Crystal record: LiIn2BiS2 (I-4m2)

LiIn2BiS2 was built from LiIn2AsS2 (I-4m2; itself a constructed crystal) by replacing As by Bi.

The geometry is from r2SCAN (VASP, 520 eV cutoff) under symmetry constraints. Values from PBEsol (VASP) follow a separate relaxation.

Computing times, on virtual CPUs of a shared Intel Xeon server
Method | k-points | One run
r2SCAN (VASP) | 9×9×9 | 3.5 min on 2 CPUs
PBEsol (VASP) | 9×9×9 | 3.1 min on 1 CPU
LAK (VASP) | 9×9×9 | 12 min on 1 CPU
HSE06 (VASP) | 8×8×8 | 17 min on 16 CPUs
HSE12 (VASP) | 5×5×5 | 8.8 min on 16 CPUs
One run is the wall time to compute the 6-atom cell from scratch, at fixed geometry with those k-points, plus any analysis of its bands, orbitals and charges, which differs between methods. HSE06 (VASP) takes its exact exchange from every second k-point along each axis.

The formation energy's elemental references include the S8 molecule. For the thermal conductivity, force constants were fitted to randomly displaced supercells, with k-meshes of their own, for the phonons' Boltzmann equation with three-phonon, four-phonon and isotope scattering. The crystal is perfect, ordered and at its 0 K volume, and conduction and scattering by electrons are left out. With r2SCAN or PBEsol, half of about 90 measured crystals came within a fifth and nine in ten within a factor of 2, not counting the softest and most anharmonic, for which no value is given. Where a gap was too narrow for Born charges, long-range dipole forces are left out, which in tests changed a value by up to about 10%. A learned potential lacks long-range dipole forces, and is typically 10 to 25% from DFT.

The crystal is tetragonal (I-4m2). Its primitive cell in POSCAR format:
LiIn2BiS2
1.0
0 -4.3692 0
-4.3692 0 0
2.1846 -2.1846 -8.5556
Li S Bi In
1 2 1 2
Direct
0 0 0
0.5657 0.9343 0.8687
0.9343 0.5657 0.1313
0.25 0.25 0.5
0.3561 0.6439 0.2878
0.6439 0.3561 0.7122

Property | Method and value
Formation energy (eV/atom) | r2SCAN gives −0.677, PBEsol gives −0.507
Volume per atom (Å³) | r2SCAN gives 27.22, PBEsol gives 26.61
Mean lattice thermal conductivity at 300 K (W/(m K)) | r2SCAN gives 3.7, PBEsol gives 2.3
Bulk modulus (GPa) | PBEsol gives 34

It has no band gap in r2SCAN, and the states at the Fermi level are mainly Bi p. It has none in HSE06 either. GAM in the program VASP disagrees on the volume per atom, giving 29.72 Å³.

At 0 K, PBEsol finds no imaginary vibration at the zone centre.